Relaxed structures from a DFT study of Cr(CO)6 adsorbed on bare Ir(111)

They can include metastable forms and reference structures, such as a clean host or a free molecule. Learned potentials proposed many of the starting structures, and made any amorphous part.

A slab (C6CrIr64O6), relaxed in r2SCAN+rVV10 with the first 32 atoms held:
77
Lattice="10.8437 0 0 -5.4218 9.3909 0 0 0 28" pbc="T T F"
Ir 0 1.565 5
Ir 2.711 1.565 5
Ir 5.422 1.565 5
Ir 8.133 1.565 5
Ir -1.355 3.913 5
Ir 1.355 3.913 5
Ir 4.066 3.913 5
Ir 6.777 3.913 5
Ir -2.711 6.261 5
Ir 0 6.261 5
Ir 2.711 6.261 5
Ir 5.422 6.261 5
Ir -4.066 8.608 5
Ir -1.355 8.608 5
Ir 1.355 8.608 5
Ir 4.066 8.608 5
Ir 1.355 0.783 7.213
Ir 4.066 0.783 7.213
Ir 6.777 0.783 7.213
Ir 9.488 0.783 7.213
Ir 0 3.13 7.213
Ir 2.711 3.13 7.213
Ir 5.422 3.13 7.213
Ir 8.133 3.13 7.213
Ir -1.355 5.478 7.213
Ir 1.355 5.478 7.213
Ir 4.066 5.478 7.213
Ir 6.777 5.478 7.213
Ir -2.711 7.826 7.213
Ir 0 7.826 7.213
Ir 2.711 7.826 7.213
Ir 5.422 7.826 7.213
Ir -1.349 2.344 9.392
Ir 1.361 2.345 9.391
Ir 4.072 2.344 9.394
Ir 6.782 2.345 9.393
Ir -2.705 4.693 9.392
Ir 0.005 4.693 9.394
Ir 2.716 4.692 9.391
Ir 5.427 4.691 9.392
Ir -4.061 7.04 9.393
Ir -1.349 7.039 9.393
Ir 1.361 7.04 9.393
Ir 4.072 7.041 9.393
Ir -5.417 9.387 9.394
Ir -2.705 9.388 9.392
Ir 0.005 9.388 9.393
Ir 2.717 9.388 9.392
Ir 0.005 1.564 11.564
Ir 2.715 1.561 11.564
Ir 5.427 1.562 11.566
Ir 8.139 1.563 11.564
Ir -1.351 3.909 11.564
Ir 1.362 3.909 11.564
Ir 4.071 3.912 11.565
Ir 6.783 3.911 11.564
Ir -2.707 6.257 11.564
Ir 0.005 6.258 11.566
Ir 2.717 6.256 11.563
Ir 5.428 6.256 11.564
Ir -4.059 8.605 11.564
Ir -1.351 8.606 11.564
Ir 1.361 8.605 11.564
Ir 4.071 8.605 11.566
O 5.515 1.428 14.677
O 0.099 6.364 14.667
O 3.957 8.598 14.663
C 6.014 0.569 15.244
C 0.596 7.221 15.237
C 2.967 8.594 15.235
Cr 1.388 8.589 16.285
C 7.584 0.534 17.384
C 2.165 7.249 17.377
C -0.154 8.584 17.387
O 8.052 1.339 18.045
O 2.634 6.442 18.035
O -1.083 8.581 18.05

A slab (C6CrIr64O6), relaxed in r2SCAN+rVV10 with the first 32 atoms held:
77
Lattice="10.8437 0 0 -5.4218 9.3909 0 0 0 28" pbc="T T F"
Ir 0 1.565 5
Ir 2.711 1.565 5
Ir 5.422 1.565 5
Ir 8.133 1.565 5
Ir -1.355 3.913 5
Ir 1.355 3.913 5
Ir 4.066 3.913 5
Ir 6.777 3.913 5
Ir -2.711 6.261 5
Ir 0 6.261 5
Ir 2.711 6.261 5
Ir 5.422 6.261 5
Ir -4.066 8.608 5
Ir -1.355 8.608 5
Ir 1.355 8.608 5
Ir 4.066 8.608 5
Ir 1.355 0.783 7.213
Ir 4.066 0.783 7.213
Ir 6.777 0.783 7.213
Ir 9.488 0.783 7.213
Ir 0 3.13 7.213
Ir 2.711 3.13 7.213
Ir 5.422 3.13 7.213
Ir 8.133 3.13 7.213
Ir -1.355 5.478 7.213
Ir 1.355 5.478 7.213
Ir 4.066 5.478 7.213
Ir 6.777 5.478 7.213
Ir -2.711 7.826 7.213
Ir 0 7.826 7.213
Ir 2.711 7.826 7.213
Ir 5.422 7.826 7.213
Ir -1.35 2.344 9.393
Ir 1.36 2.345 9.394
Ir 4.072 2.345 9.394
Ir 6.783 2.345 9.394
Ir -2.706 4.692 9.39
Ir 0.006 4.692 9.39
Ir 2.716 4.693 9.394
Ir 5.428 4.692 9.394
Ir -4.061 7.04 9.392
Ir -1.35 7.04 9.391
Ir 1.361 7.04 9.392
Ir 4.072 7.041 9.392
Ir -5.417 9.387 9.392
Ir -2.705 9.387 9.394
Ir 0.005 9.387 9.394
Ir 2.717 9.388 9.392
Ir 0.004 1.562 11.565
Ir 2.716 1.562 11.565
Ir 5.427 1.563 11.565
Ir 8.138 1.562 11.565
Ir -1.35 3.909 11.562
Ir 1.36 3.91 11.565
Ir 4.072 3.91 11.565
Ir 6.782 3.91 11.565
Ir -2.707 6.258 11.562
Ir 0.005 6.258 11.562
Ir 2.715 6.259 11.565
Ir 5.427 6.259 11.565
Ir -4.062 8.605 11.565
Ir -1.351 8.605 11.565
Ir 1.361 8.605 11.565
Ir 4.071 8.606 11.565
O 0.925 4.209 14.736
O -1.33 8.07 14.736
O 7.31 4.196 14.759
C -2.674 4.697 15.322
C 0.068 4.707 15.306
C -1.318 7.079 15.306
Cr -1.299 5.499 16.356
C 0.043 6.283 17.44
C -1.282 3.961 17.462
C -2.631 6.269 17.463
O -1.27 3.034 18.129
O -3.433 6.733 18.13
O 0.851 6.756 18.092

A slab (C6CrIr64O6), relaxed in r2SCAN+rVV10 with the first 32 atoms held:
77
Lattice="10.8437 0 0 -5.4218 9.3909 0 0 0 28" pbc="T T F"
Ir 0 1.565 5
Ir 2.711 1.565 5
Ir 5.422 1.565 5
Ir 8.133 1.565 5
Ir -1.355 3.913 5
Ir 1.355 3.913 5
Ir 4.066 3.913 5
Ir 6.777 3.913 5
Ir -2.711 6.261 5
Ir 0 6.261 5
Ir 2.711 6.261 5
Ir 5.422 6.261 5
Ir -4.066 8.608 5
Ir -1.355 8.608 5
Ir 1.355 8.608 5
Ir 4.066 8.608 5
Ir 1.355 0.783 7.213
Ir 4.066 0.783 7.213
Ir 6.777 0.783 7.213
Ir 9.488 0.783 7.213
Ir 0 3.13 7.213
Ir 2.711 3.13 7.213
Ir 5.422 3.13 7.213
Ir 8.133 3.13 7.213
Ir -1.355 5.478 7.213
Ir 1.355 5.478 7.213
Ir 4.066 5.478 7.213
Ir 6.777 5.478 7.213
Ir -2.711 7.826 7.213
Ir 0 7.826 7.213
Ir 2.711 7.826 7.213
Ir 5.422 7.826 7.213
Ir -1.349 2.346 9.393
Ir 1.361 2.344 9.393
Ir 4.071 2.345 9.393
Ir 6.783 2.344 9.394
Ir -2.705 4.692 9.393
Ir 0.006 4.692 9.391
Ir 2.717 4.692 9.39
Ir 5.427 4.693 9.393
Ir -4.061 7.041 9.392
Ir -1.35 7.04 9.393
Ir 1.361 7.041 9.393
Ir 4.072 7.04 9.393
Ir -5.416 9.388 9.392
Ir -2.706 9.387 9.392
Ir 0.006 9.387 9.393
Ir 2.716 9.387 9.394
Ir 0.006 1.562 11.565
Ir 2.716 1.562 11.565
Ir 5.427 1.563 11.564
Ir 8.138 1.563 11.564
Ir -1.35 3.91 11.565
Ir 1.361 3.909 11.562
Ir 4.072 3.91 11.564
Ir 6.783 3.91 11.565
Ir -2.705 6.258 11.565
Ir 0.005 6.258 11.563
Ir 2.717 6.258 11.563
Ir 5.427 6.258 11.565
Ir -4.061 8.606 11.565
Ir -1.351 8.604 11.565
Ir 1.361 8.605 11.566
Ir 4.074 8.605 11.565
O 1.332 8.432 14.648
O -0.892 4.554 14.793
O 3.542 4.599 14.822
C 1.316 7.468 15.264
C -0.05 5.087 15.352
C 2.682 5.11 15.375
Cr 1.301 5.938 16.379
C -0.057 6.755 17.419
C 1.298 4.445 17.549
C 2.62 6.764 17.46
O -0.875 7.25 18.043
O 3.414 7.263 18.111
O 1.298 3.547 18.254

A slab (C6CrIr64O6), relaxed in r2SCAN+rVV10 with the first 32 atoms held:
77
Lattice="10.8437 0 0 -5.4218 9.3909 0 0 0 28" pbc="T T F"
Ir 0 1.565 5
Ir 2.711 1.565 5
Ir 5.422 1.565 5
Ir 8.133 1.565 5
Ir -1.355 3.913 5
Ir 1.355 3.913 5
Ir 4.066 3.913 5
Ir 6.777 3.913 5
Ir -2.711 6.261 5
Ir 0 6.261 5
Ir 2.711 6.261 5
Ir 5.422 6.261 5
Ir -4.066 8.608 5
Ir -1.355 8.608 5
Ir 1.355 8.608 5
Ir 4.066 8.608 5
Ir 1.355 0.783 7.213
Ir 4.066 0.783 7.213
Ir 6.777 0.783 7.213
Ir 9.488 0.783 7.213
Ir 0 3.13 7.213
Ir 2.711 3.13 7.213
Ir 5.422 3.13 7.213
Ir 8.133 3.13 7.213
Ir -1.355 5.478 7.213
Ir 1.355 5.478 7.213
Ir 4.066 5.478 7.213
Ir 6.777 5.478 7.213
Ir -2.711 7.826 7.213
Ir 0 7.826 7.213
Ir 2.711 7.826 7.213
Ir 5.422 7.826 7.213
Ir 4.082 2.331 9.383
Ir 6.78 2.337 9.381
Ir -1.351 2.351 9.382
Ir 1.367 2.35 9.382
Ir -2.694 4.701 9.373
Ir 0.006 4.714 9.395
Ir 2.709 4.707 9.38
Ir 5.431 4.697 9.375
Ir -4.045 7.045 9.394
Ir -1.339 7.042 9.444
Ir 1.344 7.048 9.423
Ir 4.06 7.04 9.383
Ir -5.411 9.379 9.389
Ir -2.699 9.376 9.404
Ir 0.007 9.364 9.426
Ir 2.708 9.381 9.391
Ir 0.003 1.576 11.546
Ir 2.701 1.608 11.543
Ir 5.436 1.608 11.55
Ir 8.155 1.595 11.547
Ir -1.363 3.895 11.541
Ir 6.783 3.92 11.546
Ir 5.411 6.241 11.548
Ir 4.1 8.613 11.54
Ir 1.378 3.888 11.55
Ir 4.08 3.913 11.551
Ir -2.729 6.248 11.614
Ir 2.753 6.233 11.553
Ir -4.089 8.612 11.623
Ir 0.027 6.211 11.804
Ir 1.408 8.633 11.757
Ir -1.379 8.661 11.778
C 0.088 6.006 13.623
C 1.723 8.67 13.573
Cr -2.816 7.709 13.691
C -1.341 9.141 13.715
C -4.425 8.51 14.144
C -3.324 5.993 14.252
O 4.646 0.513 14.408
O 5.47 8.977 14.61
O 7.261 4.979 14.727
O 1.946 8.673 14.697
O 0.124 5.874 14.765
C -2.478 7.954 15.511
O -2.294 8.125 16.624

A slab (C6CrIr64O6), relaxed in r2SCAN+rVV10 with the first 32 atoms held:
77
Lattice="10.8437 0 0 -5.4218 9.3909 0 0 0 28" pbc="T T F"
Ir 0 1.565 5
Ir 2.711 1.565 5
Ir 5.422 1.565 5
Ir 8.133 1.565 5
Ir -1.355 3.913 5
Ir 1.355 3.913 5
Ir 4.066 3.913 5
Ir 6.777 3.913 5
Ir -2.711 6.261 5
Ir 0 6.261 5
Ir 2.711 6.261 5
Ir 5.422 6.261 5
Ir -4.066 8.608 5
Ir -1.355 8.608 5
Ir 1.355 8.608 5
Ir 4.066 8.608 5
Ir 1.355 0.783 7.213
Ir 4.066 0.783 7.213
Ir 6.777 0.783 7.213
Ir 9.488 0.783 7.213
Ir 0 3.13 7.213
Ir 2.711 3.13 7.213
Ir 5.422 3.13 7.213
Ir 8.133 3.13 7.213
Ir -1.355 5.478 7.213
Ir 1.355 5.478 7.213
Ir 4.066 5.478 7.213
Ir 6.777 5.478 7.213
Ir -2.711 7.826 7.213
Ir 0 7.826 7.213
Ir 2.711 7.826 7.213
Ir 5.422 7.826 7.213
Ir 2.722 0 9.382
Ir 5.423 0.018 9.384
Ir 1.362 2.344 9.386
Ir 4.088 2.343 9.397
Ir 6.785 2.333 9.411
Ir 9.483 2.348 9.41
Ir -2.696 4.677 9.398
Ir -0.007 4.682 9.398
Ir 2.718 4.697 9.396
Ir 5.436 4.687 9.389
Ir -4.058 7.037 9.384
Ir -1.34 7.038 9.383
Ir 1.366 7.043 9.4
Ir 4.07 7.05 9.401
Ir 2.707 9.389 9.407
Ir 5.412 9.39 9.391
Ir 0.027 1.56 11.544
Ir -0.007 6.263 11.549
Ir -4.031 8.606 11.543
Ir -1.353 8.598 11.541
Ir 2.696 1.559 11.556
Ir 8.146 1.56 11.576
Ir 1.387 3.912 11.556
Ir 4.061 3.937 11.551
Ir 6.769 3.927 11.553
Ir 5.455 6.242 11.553
Ir -2.708 6.279 11.554
Ir 2.716 6.255 11.609
Ir 1.352 8.584 11.596
Ir 4.118 8.593 11.719
Ir 5.416 1.573 11.78
Ir -1.34 3.913 11.792
C 5.401 1.61 13.615
C -1.349 3.904 13.628
Cr 2.555 8.105 13.7
C 4.489 8.609 13.743
C 0.81 7.798 14.318
O 5.442 8.818 14.391
C 3.022 6.482 14.467
O 5.396 1.63 14.762
O -1.353 3.894 14.774
O -0.215 7.625 14.805
O 3.317 5.502 14.99
C 2.674 9.063 15.303
O 8.181 0.271 16.271

A slab (C6CrIr64O6), relaxed in rev-vdW-DF2 with the first 32 atoms held:
77
Lattice="10.9141 0 0 -5.4571 9.4519 0 0 0 28.182" pbc="T T F"
Ir 0 1.575 5.033
Ir 2.729 1.575 5.033
Ir 5.457 1.575 5.033
Ir 8.186 1.575 5.033
Ir -1.364 3.938 5.033
Ir 1.364 3.938 5.033
Ir 4.092 3.938 5.033
Ir 6.821 3.938 5.033
Ir -2.729 6.302 5.033
Ir 0 6.302 5.033
Ir 2.729 6.302 5.033
Ir 5.457 6.302 5.033
Ir -4.092 8.664 5.033
Ir -1.364 8.664 5.033
Ir 1.364 8.664 5.033
Ir 4.092 8.664 5.033
Ir 1.364 0.788 7.26
Ir 4.092 0.788 7.26
Ir 6.821 0.788 7.26
Ir 9.55 0.788 7.26
Ir 0 3.15 7.26
Ir 2.729 3.15 7.26
Ir 5.457 3.15 7.26
Ir 8.186 3.15 7.26
Ir -1.364 5.514 7.26
Ir 1.364 5.514 7.26
Ir 4.092 5.514 7.26
Ir 6.821 5.514 7.26
Ir -2.729 7.877 7.26
Ir 0 7.877 7.26
Ir 2.729 7.877 7.26
Ir 5.457 7.877 7.26
Ir -1.359 2.36 9.453
Ir 1.369 2.36 9.453
Ir 4.098 2.36 9.454
Ir 6.826 2.36 9.454
Ir -2.723 4.724 9.453
Ir 0.005 4.723 9.454
Ir 2.733 4.723 9.453
Ir 5.462 4.723 9.454
Ir -4.088 7.086 9.454
Ir -1.359 7.086 9.453
Ir 1.369 7.086 9.453
Ir 4.098 7.087 9.454
Ir -5.453 9.449 9.454
Ir -2.724 9.45 9.453
Ir 0.004 9.449 9.453
Ir 2.734 9.45 9.453
Ir 0.004 1.574 11.64
Ir 2.732 1.573 11.64
Ir 5.461 1.573 11.64
Ir 8.19 1.573 11.64
Ir -1.361 3.936 11.64
Ir 1.369 3.936 11.64
Ir 4.096 3.937 11.64
Ir 6.825 3.937 11.64
Ir -2.725 6.299 11.64
Ir 0.004 6.3 11.64
Ir 2.733 6.299 11.639
Ir 5.461 6.299 11.64
Ir -4.088 8.662 11.64
Ir -1.361 8.662 11.64
Ir 1.368 8.662 11.639
Ir 4.096 8.662 11.641
O 5.552 1.414 14.952
O 0.124 6.425 14.967
O 3.919 8.658 15.01
C 6.031 0.566 15.566
C 0.591 7.283 15.577
C 2.935 8.66 15.607
Cr 1.345 8.66 16.649
C -0.228 8.655 17.714
C 7.547 0.559 17.758
C 2.106 7.33 17.773
O 7.996 1.378 18.429
O -1.182 8.651 18.357
O 2.565 6.526 18.454

A slab (C6CrIr64O6), relaxed in vdW-DF2 with the first 32 atoms held:
77
Lattice="11.2731 0 0 -5.6365 9.7628 0 0 0 29.1088" pbc="T T F"
Ir 0 1.627 5.198
Ir 2.818 1.627 5.198
Ir 5.637 1.627 5.198
Ir 8.455 1.627 5.198
Ir -1.409 4.068 5.198
Ir 1.409 4.068 5.198
Ir 4.227 4.068 5.198
Ir 7.045 4.068 5.198
Ir -2.818 6.509 5.198
Ir 0 6.509 5.198
Ir 2.818 6.509 5.198
Ir 5.637 6.509 5.198
Ir -4.227 8.949 5.198
Ir -1.409 8.949 5.198
Ir 1.409 8.949 5.198
Ir 4.227 8.949 5.198
Ir 1.409 0.814 7.499
Ir 4.227 0.814 7.499
Ir 7.045 0.814 7.499
Ir 9.864 0.814 7.499
Ir 0 3.254 7.499
Ir 2.818 3.254 7.499
Ir 5.637 3.254 7.499
Ir 8.455 3.254 7.499
Ir -1.409 5.695 7.499
Ir 1.409 5.695 7.499
Ir 4.227 5.695 7.499
Ir 7.045 5.695 7.499
Ir -2.818 8.136 7.499
Ir 0 8.136 7.499
Ir 2.818 8.136 7.499
Ir 5.637 8.136 7.499
Ir 0.002 -0.001 9.761
Ir 2.82 0 9.759
Ir 5.637 -0.001 9.759
Ir 8.457 -0.001 9.759
Ir -1.407 2.44 9.76
Ir 1.411 2.44 9.76
Ir 4.229 2.44 9.761
Ir 7.047 2.44 9.76
Ir -2.816 4.881 9.76
Ir 0.001 4.88 9.761
Ir 2.819 4.88 9.759
Ir 5.638 4.88 9.76
Ir -4.226 7.321 9.76
Ir -1.407 7.321 9.76
Ir 1.411 7.321 9.759
Ir 4.229 7.321 9.76
Ir 0.002 1.627 12.023
Ir 2.82 1.625 12.023
Ir 5.639 1.625 12.023
Ir 8.458 1.626 12.022
Ir -1.408 4.066 12.023
Ir 1.412 4.066 12.022
Ir 4.229 4.067 12.023
Ir 7.048 4.067 12.023
Ir -2.816 6.507 12.023
Ir 0.002 6.508 12.022
Ir 2.821 6.506 12.021
Ir 5.639 6.506 12.022
Ir -4.224 8.947 12.022
Ir -1.407 8.948 12.022
Ir 1.411 8.948 12.02
Ir 4.229 8.948 12.021
O 0.198 6.626 15.427
O 4.089 8.874 15.402
O 5.845 1.327 15.505
C 3.127 8.853 16.035
C 6.342 0.479 16.105
C 0.701 7.453 16.052
Cr 1.535 8.824 17.168
C 2.355 7.414 18.247
C 7.993 0.417 18.314
C -0.033 8.799 18.336
O 2.837 6.582 18.88
O 8.477 1.214 18.988
O -0.954 8.784 19.026

A slab (C6CrIr64O6), relaxed in rev-vdW-DF2 with the first 32 atoms held:
77
Lattice="10.9141 0 0 -5.4571 9.4519 0 0 0 28.182" pbc="T T F"
Ir 0 1.575 5.033
Ir 2.729 1.575 5.033
Ir 5.457 1.575 5.033
Ir 8.186 1.575 5.033
Ir -1.364 3.938 5.033
Ir 1.364 3.938 5.033
Ir 4.092 3.938 5.033
Ir 6.821 3.938 5.033
Ir -2.729 6.302 5.033
Ir 0 6.302 5.033
Ir 2.729 6.302 5.033
Ir 5.457 6.302 5.033
Ir -4.092 8.664 5.033
Ir -1.364 8.664 5.033
Ir 1.364 8.664 5.033
Ir 4.092 8.664 5.033
Ir 1.364 0.788 7.26
Ir 4.092 0.788 7.26
Ir 6.821 0.788 7.26
Ir 9.55 0.788 7.26
Ir 0 3.15 7.26
Ir 2.729 3.15 7.26
Ir 5.457 3.15 7.26
Ir 8.186 3.15 7.26
Ir -1.364 5.514 7.26
Ir 1.364 5.514 7.26
Ir 4.092 5.514 7.26
Ir 6.821 5.514 7.26
Ir -2.729 7.877 7.26
Ir 0 7.877 7.26
Ir 2.729 7.877 7.26
Ir 5.457 7.877 7.26
Ir 2.738 0.001 9.442
Ir 5.458 0.019 9.446
Ir 1.371 2.36 9.447
Ir 5.47 4.718 9.448
Ir -4.086 7.083 9.444
Ir -1.35 7.085 9.444
Ir 6.827 2.348 9.473
Ir 4.113 2.358 9.458
Ir 9.544 2.364 9.472
Ir -2.714 4.709 9.461
Ir -0.008 4.713 9.46
Ir 2.734 4.728 9.455
Ir 1.374 7.089 9.461
Ir 4.095 7.097 9.464
Ir 2.723 9.449 9.471
Ir 5.446 9.45 9.454
Ir 0.027 1.569 11.619
Ir 2.712 1.569 11.631
Ir 1.396 3.937 11.631
Ir 4.086 3.963 11.626
Ir 6.812 3.954 11.629
Ir -2.726 6.321 11.629
Ir -0.008 6.304 11.624
Ir 5.491 6.283 11.628
Ir -4.058 8.662 11.617
Ir -1.364 8.654 11.616
Ir 8.199 1.569 11.652
Ir 2.734 6.293 11.686
Ir 1.36 8.639 11.674
Ir 5.451 1.583 11.845
Ir 4.143 8.649 11.792
Ir -1.35 3.938 11.857
C 5.421 1.629 13.693
C -1.357 3.927 13.706
Cr 2.57 8.137 13.78
C 4.501 8.647 13.84
C 0.829 7.786 14.414
O 5.46 8.855 14.494
C 3.058 6.524 14.57
O 5.403 1.656 14.847
O -1.358 3.915 14.86
O -0.187 7.585 14.928
O 3.362 5.549 15.115
C 2.663 9.113 15.38
O 8.189 0.268 16.355

A slab (C6CrIr64O6), relaxed in vdW-DF2 with the first 32 atoms held:
77
Lattice="11.2731 0 0 -5.6365 9.7628 0 0 0 29.1088" pbc="T T F"
Ir 0 1.627 5.198
Ir 2.818 1.627 5.198
Ir 5.637 1.627 5.198
Ir 8.455 1.627 5.198
Ir -1.409 4.068 5.198
Ir 1.409 4.068 5.198
Ir 4.227 4.068 5.198
Ir 7.045 4.068 5.198
Ir -2.818 6.509 5.198
Ir 0 6.509 5.198
Ir 2.818 6.509 5.198
Ir 5.637 6.509 5.198
Ir -4.227 8.949 5.198
Ir -1.409 8.949 5.198
Ir 1.409 8.949 5.198
Ir 4.227 8.949 5.198
Ir 1.409 0.814 7.499
Ir 4.227 0.814 7.499
Ir 7.045 0.814 7.499
Ir 9.864 0.814 7.499
Ir 0 3.254 7.499
Ir 2.818 3.254 7.499
Ir 5.637 3.254 7.499
Ir 8.455 3.254 7.499
Ir -1.409 5.695 7.499
Ir 1.409 5.695 7.499
Ir 4.227 5.695 7.499
Ir 7.045 5.695 7.499
Ir -2.818 8.136 7.499
Ir 0 8.136 7.499
Ir 2.818 8.136 7.499
Ir 5.637 8.136 7.499
Ir 1.409 2.447 9.747
Ir 5.647 4.876 9.744
Ir 7.044 7.314 9.749
Ir -2.801 9.758 9.744
Ir 5.662 0.009 9.798
Ir 4.247 2.434 9.76
Ir 7.047 2.417 9.771
Ir 9.857 2.441 9.766
Ir -2.803 4.86 9.765
Ir -0.017 4.88 9.795
Ir 2.811 4.893 9.763
Ir -1.387 7.321 9.753
Ir 1.41 7.324 9.765
Ir 4.214 7.344 9.783
Ir 2.829 9.75 9.789
Ir 5.62 9.756 9.751
Ir 0.042 1.624 11.986
Ir 2.791 1.618 12.003
Ir 8.438 1.611 12
Ir 1.427 4.046 12.017
Ir 4.217 4.088 11.994
Ir 7.024 4.091 11.996
Ir -2.831 6.52 12.009
Ir 5.655 6.49 12.007
Ir -4.188 8.944 11.993
Ir -1.441 8.953 12.005
Ir -0.096 6.483 12.075
Ir 2.886 6.46 12.082
Ir 1.414 8.989 12.099
Ir 5.616 1.647 12.311
Ir -1.418 4.037 12.304
Ir 4.286 8.961 12.311
Cr 1.336 7.221 13.976
C 5.458 1.848 14.163
C -1.513 3.764 14.151
C 4.545 9.048 14.156
C 2.619 6.228 15.046
C -0.144 6.695 15.111
C 1.522 8.751 15.144
O 5.329 1.999 15.302
O -1.573 3.549 15.287
O 4.735 9.097 15.299
O 3.372 5.643 15.695
O -1.028 6.451 15.81
O 1.655 9.63 15.878
